Relaxed surfaces of Er4C2O (R-3m)

Miller indices refer to the conventional cell with roughly a = 3.5 Å, c = 35.4 Å. A slab's termination, or an adsorbate's site, needn't be the most stable one. Unless it was free, the lattice is the bulk crystal's, which may come from another functional.

A (0001) slab (2 C, 4 Er and 1 O atoms), relaxed in r2SCAN+D4:
7
Lattice="3.4886 0 0 -1.7443 3.0212 0 0 0 23.4231" pbc="T T F"
Er 0 0 7.673
C 0 2.014 8.888
Er 1.744 1.007 10.329
O 0 0 11.712
Er 0 2.014 13.094
C 1.744 1.007 14.535
Er 0 0 15.75
